Relaxed structures from a DFT study of NH adsorbed on Si-terminated CoSi2(111) precovered with 5.4 SiCl per nm²

They can include metastable forms and reference structures, such as a clean host or a free molecule. Learned potentials proposed many of the starting structures, and made any amorphous part.

A slab (Cl6Co36HNSi78), relaxed in rev-vdW-DF2 with the first 54 atoms held:
122
Lattice="11.3475 0 0 -5.6737 9.8272 0 0 0 27.5" pbc="T T F"
Si 0 2.184 6
Si 3.783 2.184 6
Si 7.565 2.184 6
Si -1.891 5.46 6
Si 1.891 5.46 6
Si 5.674 5.46 6
Si -3.782 8.735 6
Si 0 8.735 6
Si 3.783 8.735 6
Co 1.891 1.092 6.772
Co 5.674 1.092 6.772
Co 9.456 1.092 6.772
Co 0 4.368 6.772
Co 3.783 4.368 6.772
Co 7.565 4.368 6.772
Co -1.891 7.643 6.772
Co 1.891 7.643 6.772
Co 5.674 7.643 6.772
Si 0 0 7.544
Si 3.783 0 7.544
Si 7.565 0 7.544
Si -1.891 3.276 7.544
Si 1.891 3.276 7.544
Si 5.674 3.276 7.544
Si -3.783 6.552 7.544
Si 0 6.552 7.544
Si 3.783 6.552 7.544
Si 1.891 1.092 9.088
Si 5.674 1.092 9.088
Si 9.456 1.092 9.088
Si 0 4.368 9.088
Si 3.783 4.368 9.088
Si 7.565 4.368 9.088
Si -1.891 7.643 9.088
Si 1.891 7.643 9.088
Si 5.674 7.643 9.088
Co 0 0 9.861
Co 3.783 0 9.861
Co 7.565 0 9.861
Co -1.891 3.276 9.861
Co 1.891 3.276 9.861
Co 5.674 3.276 9.861
Co -3.783 6.552 9.861
Co 0 6.552 9.861
Co 3.783 6.552 9.861
Si 0 2.184 10.633
Si 3.783 2.184 10.633
Si 7.565 2.184 10.633
Si -1.891 5.46 10.633
Si 1.891 5.46 10.633
Si 5.674 5.46 10.633
Si -3.782 8.735 10.633
Si 0 8.735 10.633
Si 3.783 8.735 10.633
Si 0.001 0.003 12.179
Si 7.571 0.007 12.173
Si -1.888 3.274 12.18
Si 1.887 3.27 12.177
Si 5.676 3.265 12.181
Si -3.773 6.548 12.185
Si 3.79 6.55 12.185
Si 0.004 6.551 12.173
Si -1.887 9.823 12.17
Co 3.779 2.171 12.947
Co 5.687 5.446 12.935
Co 1.891 5.458 12.943
Co -3.778 8.738 12.947
Co 3.784 8.738 12.95
Co -0.001 2.182 12.973
Co 7.566 2.186 12.967
Co -1.881 5.459 12.955
Co 0.007 8.735 12.953
Si 1.887 1.089 13.728
Si 5.671 1.091 13.716
Si 9.449 1.093 13.731
Si 0.005 4.367 13.726
Si 3.786 4.364 13.697
Si -1.889 7.647 13.713
Si 1.89 7.641 13.714
Si 5.674 7.631 13.708
Si 7.573 4.373 13.751
Si -0.008 2.183 15.247
Si 3.753 2.183 15.213
Si 7.51 2.224 15.243
Si 5.678 5.433 15.222
Si -1.904 5.467 15.233
Si 1.912 5.463 15.222
Si -3.793 8.732 15.22
Si 0 8.749 15.221
Si 3.775 8.724 15.227
Co 3.801 4.366 16.013
Co 5.659 7.626 16.035
Co 1.869 1.083 16.126
Co 5.643 1.119 16.096
Co 9.421 1.093 16.112
Co 0.019 4.381 16.112
Co 7.609 4.421 16.133
Co 1.893 7.64 16.107
Co -1.893 7.651 16.094
Si -3.81 6.602 16.648
Si 3.732 0.026 16.673
Si 7.578 0.03 16.682
Si 1.993 3.328 16.735
Si 9.424 3.309 16.704
Si -0.001 6.513 16.676
Si 3.806 6.523 16.654
Si 5.646 9.724 16.74
Si 5.604 3.277 16.826
N 6.86 3.712 17.898
Si 5.654 0.386 18.206
Si 1.208 1.468 18.213
Si 10.047 1.467 18.211
Si 0.007 3.634 18.208
Si -1.251 8.022 18.205
Si 1.249 8.024 18.21
H 6.717 4.452 18.593
Cl -2.071 7.549 20.036
Cl 1.942 1.02 20.083
Cl 9.315 1.066 20.088
Cl 5.616 1.22 20.083
Cl -0.029 4.496 20.076
Cl 2.04 7.576 20.057

A slab (Cl6Co36HNSi78), relaxed in rev-vdW-DF2 with the first 54 atoms held:
122
Lattice="11.3475 0 0 -5.6737 9.8272 0 0 0 27.5" pbc="T T F"
Si 0 2.184 6
Si 3.783 2.184 6
Si 7.565 2.184 6
Si -1.891 5.46 6
Si 1.891 5.46 6
Si 5.674 5.46 6
Si -3.782 8.735 6
Si 0 8.735 6
Si 3.783 8.735 6
Co 1.891 1.092 6.772
Co 5.674 1.092 6.772
Co 9.456 1.092 6.772
Co 0 4.368 6.772
Co 3.783 4.368 6.772
Co 7.565 4.368 6.772
Co -1.891 7.643 6.772
Co 1.891 7.643 6.772
Co 5.674 7.643 6.772
Si 0 0 7.544
Si 3.783 0 7.544
Si 7.565 0 7.544
Si -1.891 3.276 7.544
Si 1.891 3.276 7.544
Si 5.674 3.276 7.544
Si -3.783 6.552 7.544
Si 0 6.552 7.544
Si 3.783 6.552 7.544
Si 1.891 1.092 9.088
Si 5.674 1.092 9.088
Si 9.456 1.092 9.088
Si 0 4.368 9.088
Si 3.783 4.368 9.088
Si 7.565 4.368 9.088
Si -1.891 7.643 9.088
Si 1.891 7.643 9.088
Si 5.674 7.643 9.088
Co 0 0 9.861
Co 3.783 0 9.861
Co 7.565 0 9.861
Co -1.891 3.276 9.861
Co 1.891 3.276 9.861
Co 5.674 3.276 9.861
Co -3.783 6.552 9.861
Co 0 6.552 9.861
Co 3.783 6.552 9.861
Si 0 2.184 10.633
Si 3.783 2.184 10.633
Si 7.565 2.184 10.633
Si -1.891 5.46 10.633
Si 1.891 5.46 10.633
Si 5.674 5.46 10.633
Si -3.782 8.735 10.633
Si 0 8.735 10.633
Si 3.783 8.735 10.633
Si 3.789 0.004 12.181
Si 7.6 0.003 12.188
Si 11.327 0.002 12.176
Si -1.885 3.282 12.165
Si 1.89 3.28 12.172
Si 5.691 3.286 12.179
Si 0.014 6.548 12.177
Si 3.793 6.545 12.179
Si 7.558 6.553 12.177
Co 3.789 2.195 12.937
Co -1.887 5.461 12.938
Co -3.803 8.748 12.929
Co 0.033 8.737 12.916
Co -0.008 2.188 12.958
Co 7.59 2.197 12.959
Co 1.897 5.455 12.958
Co 5.687 5.459 12.988
Co 3.795 8.71 13.004
Si 1.885 1.104 13.698
Si 5.686 1.093 13.688
Si 9.461 1.08 13.734
Si 0 4.369 13.724
Si 3.788 4.378 13.726
Si 7.579 4.372 13.747
Si -1.888 7.669 13.656
Si 1.884 7.632 13.761
Si 5.694 7.633 13.77
Si -0.03 2.199 15.228
Si 3.775 2.207 15.201
Si 7.578 2.178 15.235
Si -1.873 5.502 15.183
Si 1.878 5.469 15.234
Si 0.019 8.738 15.201
Si -3.801 8.765 15.205
Si 5.68 5.46 15.275
Si 3.752 8.691 15.292
Co -1.909 7.793 15.931
Co 5.687 1.103 16.008
Co 9.438 1.05 16.128
Co 1.867 1.129 16.079
Co -0.025 4.404 16.123
Co 3.77 4.368 16.108
Co 1.802 7.608 16.144
Co 7.606 4.391 16.15
Co 5.753 7.616 16.208
Si 3.799 0.102 16.563
Si 5.679 3.192 16.715
Si 1.91 3.324 16.672
Si 9.42 3.274 16.7
Si 1.832 9.804 16.69
Si 5.68 9.772 16.703
Si 3.709 6.609 16.793
Si -3.491 6.537 16.908
Si -0.199 6.558 16.867
N -1.828 6.897 17.753
Si 10.092 1.44 18.226
Si 1.25 1.466 18.198
Si -0.005 3.636 18.219
Si 6.908 4.634 18.249
Si 4.397 4.709 18.211
Si 5.746 6.822 18.271
H -1.82 7.527 18.563
Cl 2.079 0.949 20.016
Cl 9.356 0.946 20.085
Cl 7.62 4.112 20.109
Cl 3.665 4.228 20.075
Cl -0.018 4.527 20.077
Cl 5.711 7.663 20.155

A slab (Cl6Co36HNSi78), relaxed in rev-vdW-DF2 with the first 54 atoms held:
122
Lattice="11.3475 0 0 -5.6737 9.8272 0 0 0 27.5" pbc="T T F"
Si 0 2.184 6
Si 3.783 2.184 6
Si 7.565 2.184 6
Si -1.891 5.46 6
Si 1.891 5.46 6
Si 5.674 5.46 6
Si -3.782 8.735 6
Si 0 8.735 6
Si 3.783 8.735 6
Co 1.891 1.092 6.772
Co 5.674 1.092 6.772
Co 9.456 1.092 6.772
Co 0 4.368 6.772
Co 3.783 4.368 6.772
Co 7.565 4.368 6.772
Co -1.891 7.643 6.772
Co 1.891 7.643 6.772
Co 5.674 7.643 6.772
Si 0 0 7.544
Si 3.783 0 7.544
Si 7.565 0 7.544
Si -1.891 3.276 7.544
Si 1.891 3.276 7.544
Si 5.674 3.276 7.544
Si -3.783 6.552 7.544
Si 0 6.552 7.544
Si 3.783 6.552 7.544
Si 1.891 1.092 9.088
Si 5.674 1.092 9.088
Si 9.456 1.092 9.088
Si 0 4.368 9.088
Si 3.783 4.368 9.088
Si 7.565 4.368 9.088
Si -1.891 7.643 9.088
Si 1.891 7.643 9.088
Si 5.674 7.643 9.088
Co 0 0 9.861
Co 3.783 0 9.861
Co 7.565 0 9.861
Co -1.891 3.276 9.861
Co 1.891 3.276 9.861
Co 5.674 3.276 9.861
Co -3.783 6.552 9.861
Co 0 6.552 9.861
Co 3.783 6.552 9.861
Si 0 2.184 10.633
Si 3.783 2.184 10.633
Si 7.565 2.184 10.633
Si -1.891 5.46 10.633
Si 1.891 5.46 10.633
Si 5.674 5.46 10.633
Si -3.782 8.735 10.633
Si 0 8.735 10.633
Si 3.783 8.735 10.633
Si 3.786 0.001 12.181
Si -1.888 3.271 12.175
Si 1.891 3.273 12.179
Si 5.678 3.27 12.178
Si 3.785 6.548 12.169
Si 0.021 6.559 12.176
Si 7.552 6.556 12.175
Si 1.921 9.818 12.173
Si 5.649 9.818 12.177
Co -0.011 2.174 12.949
Co 7.58 2.174 12.948
Co -1.887 5.466 12.902
Co -3.81 8.743 12.944
Co 0.035 8.745 12.945
Co 3.784 2.183 12.973
Co 1.902 5.462 12.959
Co 5.669 5.458 12.958
Co 3.785 8.702 13.025
Si 1.88 1.092 13.717
Si 5.684 1.094 13.718
Si 9.456 1.074 13.734
Si -0.005 4.368 13.698
Si 3.782 4.375 13.74
Si 7.572 4.368 13.698
Si -1.889 7.665 13.655
Si 1.877 7.625 13.77
Si 5.688 7.625 13.769
Si -1.898 5.496 15.149
Si -0.041 2.198 15.227
Si 3.773 2.215 15.241
Si 7.589 2.197 15.225
Si 1.866 5.452 15.238
Si 5.681 5.452 15.236
Si -3.815 8.724 15.225
Si 0.015 8.725 15.223
Si 3.774 8.67 15.3
Co -1.9 7.771 15.93
Co -0.049 4.385 16.025
Co 7.598 4.386 16.022
Co 1.839 1.121 16.095
Co 5.707 1.123 16.099
Co 9.446 1.058 16.135
Co 3.774 4.378 16.138
Co 1.773 7.571 16.25
Co 5.77 7.571 16.247
Si 3.773 0.032 16.596
Si 0.037 0.001 16.712
Si 7.509 0.001 16.711
Si -1.901 3.298 16.66
Si 1.767 3.344 16.735
Si 5.782 3.348 16.736
Si 3.772 6.509 16.755
Si -3.536 6.455 16.881
Si -0.273 6.455 16.882
N -1.908 6.867 17.739
Si 2.506 1.457 18.182
Si 5.033 1.462 18.184
Si 3.769 3.601 18.216
Si 9.447 0.344 18.252
Si 2.503 8.009 18.297
Si 5.04 8.007 18.296
H -1.907 7.495 18.55
Cl 1.822 0.926 20.055
Cl 5.722 0.941 20.057
Cl 9.452 1.308 20.076
Cl 3.762 4.439 20.099
Cl 1.785 7.566 20.18
Cl 5.759 7.558 20.178

A slab (Cl6Co36HNSi78), relaxed in rev-vdW-DF2 with the first 54 atoms held:
122
Lattice="11.3475 0 0 -5.6737 9.8272 0 0 0 27.5" pbc="T T F"
Si 0 2.184 6
Si 3.783 2.184 6
Si 7.565 2.184 6
Si -1.891 5.46 6
Si 1.891 5.46 6
Si 5.674 5.46 6
Si -3.782 8.735 6
Si 0 8.735 6
Si 3.783 8.735 6
Co 1.891 1.092 6.772
Co 5.674 1.092 6.772
Co 9.456 1.092 6.772
Co 0 4.368 6.772
Co 3.783 4.368 6.772
Co 7.565 4.368 6.772
Co -1.891 7.643 6.772
Co 1.891 7.643 6.772
Co 5.674 7.643 6.772
Si 0 0 7.544
Si 3.783 0 7.544
Si 7.565 0 7.544
Si -1.891 3.276 7.544
Si 1.891 3.276 7.544
Si 5.674 3.276 7.544
Si -3.783 6.552 7.544
Si 0 6.552 7.544
Si 3.783 6.552 7.544
Si 1.891 1.092 9.088
Si 5.674 1.092 9.088
Si 9.456 1.092 9.088
Si 0 4.368 9.088
Si 3.783 4.368 9.088
Si 7.565 4.368 9.088
Si -1.891 7.643 9.088
Si 1.891 7.643 9.088
Si 5.674 7.643 9.088
Co 0 0 9.861
Co 3.783 0 9.861
Co 7.565 0 9.861
Co -1.891 3.276 9.861
Co 1.891 3.276 9.861
Co 5.674 3.276 9.861
Co -3.783 6.552 9.861
Co 0 6.552 9.861
Co 3.783 6.552 9.861
Si 0 2.184 10.633
Si 3.783 2.184 10.633
Si 7.565 2.184 10.633
Si -1.891 5.46 10.633
Si 1.891 5.46 10.633
Si 5.674 5.46 10.633
Si -3.782 8.735 10.633
Si 0 8.735 10.633
Si 3.783 8.735 10.633
Si 0.002 0 12.182
Si 1.899 3.277 12.171
Si 5.675 3.276 12.167
Si 9.447 3.279 12.179
Si -3.771 6.549 12.175
Si -0.006 6.54 12.18
Si 3.775 6.544 12.177
Si -1.863 9.825 12.175
Si 1.865 9.825 12.188
Co 0.002 2.192 12.94
Co 5.674 5.455 12.937
Co -3.752 8.745 12.93
Co 3.759 8.732 12.917
Co 3.795 2.184 12.957
Co 7.55 2.19 12.955
Co -1.897 5.453 12.985
Co 1.89 5.452 12.959
Co -0.004 8.704 13
Si 1.898 1.1 13.703
Si 5.669 1.076 13.726
Si 9.446 1.087 13.688
Si -0.004 4.374 13.73
Si 3.782 4.364 13.723
Si 7.554 4.367 13.74
Si 5.675 7.664 13.656
Si -1.907 7.627 13.766
Si 1.901 7.627 13.761
Si -0.008 2.199 15.204
Si 3.795 2.19 15.227
Si 7.537 2.17 15.233
Si 1.887 5.462 15.235
Si 5.639 5.495 15.181
Si 3.752 8.731 15.206
Si -3.777 8.758 15.204
Si -1.915 5.452 15.274
Si 0.017 8.682 15.287
Co 5.682 7.784 15.931
Co 9.426 1.096 16.007
Co 5.672 1.041 16.118
Co 1.897 1.12 16.084
Co -0.006 4.361 16.113
Co 3.788 4.395 16.122
Co 7.506 4.382 16.142
Co 1.966 7.602 16.143
Co -1.98 7.609 16.199
Si -0.036 0.093 16.567
Si 9.432 3.184 16.716
Si 1.855 3.315 16.673
Si 5.693 3.266 16.695
Si -1.915 9.764 16.701
Si 1.932 9.798 16.684
Si 0.062 6.603 16.795
Si 3.962 6.548 16.867
Si 7.255 6.526 16.907
N 5.583 6.884 17.753
Si 5.026 1.431 18.22
Si 2.518 1.46 18.201
Si 3.771 3.629 18.218
Si 8.192 4.626 18.244
Si -0.646 4.708 18.212
Si -1.992 6.818 18.265
H 5.574 7.514 18.563
Cl 1.695 0.947 20.022
Cl 5.766 0.933 20.077
Cl 7.477 4.106 20.104
Cl 0.087 4.224 20.075
Cl 3.786 4.517 20.078
Cl -1.963 7.658 20.15

A slab (Cl6Co36HNSi78), relaxed in rev-vdW-DF2 with the first 54 atoms held:
122
Lattice="11.3475 0 0 -5.6737 9.8272 0 0 0 27.5" pbc="T T F"
Si 0 2.184 6
Si 3.783 2.184 6
Si 7.565 2.184 6
Si -1.891 5.46 6
Si 1.891 5.46 6
Si 5.674 5.46 6
Si -3.782 8.735 6
Si 0 8.735 6
Si 3.783 8.735 6
Co 1.891 1.092 6.772
Co 5.674 1.092 6.772
Co 9.456 1.092 6.772
Co 0 4.368 6.772
Co 3.783 4.368 6.772
Co 7.565 4.368 6.772
Co -1.891 7.643 6.772
Co 1.891 7.643 6.772
Co 5.674 7.643 6.772
Si 0 0 7.544
Si 3.783 0 7.544
Si 7.565 0 7.544
Si -1.891 3.276 7.544
Si 1.891 3.276 7.544
Si 5.674 3.276 7.544
Si -3.783 6.552 7.544
Si 0 6.552 7.544
Si 3.783 6.552 7.544
Si 1.891 1.092 9.088
Si 5.674 1.092 9.088
Si 9.456 1.092 9.088
Si 0 4.368 9.088
Si 3.783 4.368 9.088
Si 7.565 4.368 9.088
Si -1.891 7.643 9.088
Si 1.891 7.643 9.088
Si 5.674 7.643 9.088
Co 0 0 9.861
Co 3.783 0 9.861
Co 7.565 0 9.861
Co -1.891 3.276 9.861
Co 1.891 3.276 9.861
Co 5.674 3.276 9.861
Co -3.783 6.552 9.861
Co 0 6.552 9.861
Co 3.783 6.552 9.861
Si 0 2.184 10.633
Si 3.783 2.184 10.633
Si 7.565 2.184 10.633
Si -1.891 5.46 10.633
Si 1.891 5.46 10.633
Si 5.674 5.46 10.633
Si -3.782 8.735 10.633
Si 0 8.735 10.633
Si 3.783 8.735 10.633
Si 0.008 0.008 12.176
Si 3.805 0.025 12.188
Si 1.892 3.285 12.179
Si 5.666 3.254 12.174
Si 9.46 3.266 12.173
Si -3.777 6.548 12.182
Si 3.78 6.54 12.178
Si 0.014 6.555 12.179
Si 1.9 9.824 12.167
Co 5.674 5.429 12.933
Co -1.88 5.451 12.938
Co 3.789 8.733 12.933
Co -3.761 8.756 12.917
Co 0.003 2.184 12.957
Co 3.768 2.203 13.005
Co 7.564 2.171 12.959
Co 1.899 5.465 12.987
Co 0.024 8.744 12.959
Si 5.665 1.1 13.735
Si 9.456 1.09 13.719
Si 0.011 4.365 13.725
Si 7.569 4.355 13.703
Si 5.697 7.632 13.655
Si -1.884 7.651 13.69
Si 1.904 7.651 13.744
Si 1.877 1.091 13.762
Si 3.782 4.387 13.774
Si -0.01 2.181 15.233
Si 7.55 2.166 15.228
Si 5.678 5.443 15.208
Si -1.887 5.456 15.202
Si 3.818 8.745 15.18
Si -3.776 8.763 15.203
Si -0.008 8.763 15.236
Si 3.718 2.195 15.292
Si 1.881 5.478 15.274
Co 5.782 7.573 15.927
Co -1.885 7.663 16.01
Co 1.805 1.049 16.146
Co 5.616 1.114 16.127
Co 9.461 1.068 16.118
Co 7.569 4.346 16.084
Co -0.019 4.371 16.106
Co 1.922 7.681 16.148
Co 3.784 4.462 16.209
Si -3.699 6.535 16.562
Si -1.854 3.286 16.672
Si 5.617 3.325 16.704
Si -0.079 6.612 16.716
Si -1.952 9.801 16.692
Si 1.86 9.811 16.697
Si 1.89 3.202 16.794
Si 3.907 6.827 16.902
Si 5.566 9.67 16.869
N 5.045 8.091 17.752
Si 6.281 1.482 18.226
Si 8.808 1.468 18.217
Si 7.557 3.639 18.201
Si 0.586 4.748 18.209
Si 1.784 6.959 18.249
Si 3.094 4.865 18.271
H 5.598 7.782 18.56
Cl 7.524 4.607 20.023
Cl 9.572 1.012 20.076
Cl 5.487 1.091 20.086
Cl -0.194 4.351 20.074
Cl 1.684 7.838 20.108
Cl 3.801 4.406 20.155

A slab (Cl6Co36Si78), relaxed in rev-vdW-DF2 with the first 54 atoms held:
120
Lattice="11.3475 0 0 -5.6737 9.8272 0 0 0 27.5" pbc="T T F"
Si 0 2.184 6
Si 3.783 2.184 6
Si 7.565 2.184 6
Si -1.891 5.46 6
Si 1.891 5.46 6
Si 5.674 5.46 6
Si -3.782 8.735 6
Si 0 8.735 6
Si 3.783 8.735 6
Co 1.891 1.092 6.772
Co 5.674 1.092 6.772
Co 9.456 1.092 6.772
Co 0 4.368 6.772
Co 3.783 4.368 6.772
Co 7.565 4.368 6.772
Co -1.891 7.643 6.772
Co 1.891 7.643 6.772
Co 5.674 7.643 6.772
Si 0 0 7.544
Si 3.783 0 7.544
Si 7.565 0 7.544
Si -1.891 3.276 7.544
Si 1.891 3.276 7.544
Si 5.674 3.276 7.544
Si -3.783 6.552 7.544
Si 0 6.552 7.544
Si 3.783 6.552 7.544
Si 1.891 1.092 9.088
Si 5.674 1.092 9.088
Si 9.456 1.092 9.088
Si 0 4.368 9.088
Si 3.783 4.368 9.088
Si 7.565 4.368 9.088
Si -1.891 7.643 9.088
Si 1.891 7.643 9.088
Si 5.674 7.643 9.088
Co 0 0 9.861
Co 3.783 0 9.861
Co 7.565 0 9.861
Co -1.891 3.276 9.861
Co 1.891 3.276 9.861
Co 5.674 3.276 9.861
Co -3.783 6.552 9.861
Co 0 6.552 9.861
Co 3.783 6.552 9.861
Si 0 2.184 10.633
Si 3.783 2.184 10.633
Si 7.565 2.184 10.633
Si -1.891 5.46 10.633
Si 1.891 5.46 10.633
Si 5.674 5.46 10.633
Si -3.782 8.735 10.633
Si 0 8.735 10.633
Si 3.783 8.735 10.633
Si 0.003 0.002 12.174
Si 3.78 0.003 12.182
Si 7.573 0.004 12.182
Si -1.889 3.275 12.171
Si 1.893 3.275 12.174
Si 5.676 3.282 12.18
Si 0.001 6.544 12.182
Si 7.562 6.548 12.18
Si 3.787 6.55 12.178
Co 3.782 2.189 12.949
Co -3.785 8.736 12.949
Co 0.003 8.735 12.921
Co 0.001 2.185 12.956
Co 7.572 2.19 12.953
Co -1.892 5.452 12.953
Co 1.894 5.452 12.951
Co 5.676 5.46 12.976
Co 3.791 8.739 12.951
Si 1.887 1.096 13.716
Si 5.673 1.091 13.706
Si 9.457 1.096 13.723
Si -0.001 4.367 13.723
Si 3.781 4.368 13.73
Si 7.566 4.369 13.736
Si -1.889 7.646 13.705
Si 1.889 7.646 13.705
Si 5.674 7.647 13.729
Si -0.011 2.192 15.228
Si 3.776 2.174 15.228
Si 7.552 2.174 15.231
Si -1.887 5.478 15.23
Si 1.867 5.479 15.23
Si -3.775 8.75 15.227
Si -0.008 8.742 15.205
Si 3.755 8.75 15.229
Si 5.663 5.468 15.253
Co 5.662 1.087 16.032
Co -1.891 7.659 16.031
Co 1.871 7.657 16.031
Co 1.89 1.095 16.108
Co 9.434 1.094 16.115
Co -0.012 4.389 16.114
Co 3.763 4.37 16.117
Co 7.562 4.372 16.123
Co 5.664 7.663 16.115
Si 5.663 3.184 16.731
Si 1.914 3.304 16.678
Si 9.411 3.303 16.68
Si -3.707 6.61 16.727
Si -0.011 6.609 16.682
Si 3.688 6.609 16.727
Si -1.861 9.812 16.678
Si 1.837 9.811 16.682
Si 5.663 9.796 16.678
Si 1.248 1.467 18.215
Si 10.08 1.467 18.22
Si -0.012 3.642 18.218
Si 4.407 4.75 18.209
Si 6.907 4.751 18.211
Si 5.661 6.916 18.206
Cl 2.042 1.013 20.059
Cl 9.294 1.01 20.066
Cl 3.66 4.33 20.08
Cl 7.65 4.327 20.082
Cl -0.012 4.551 20.065
Cl 5.666 7.775 20.077
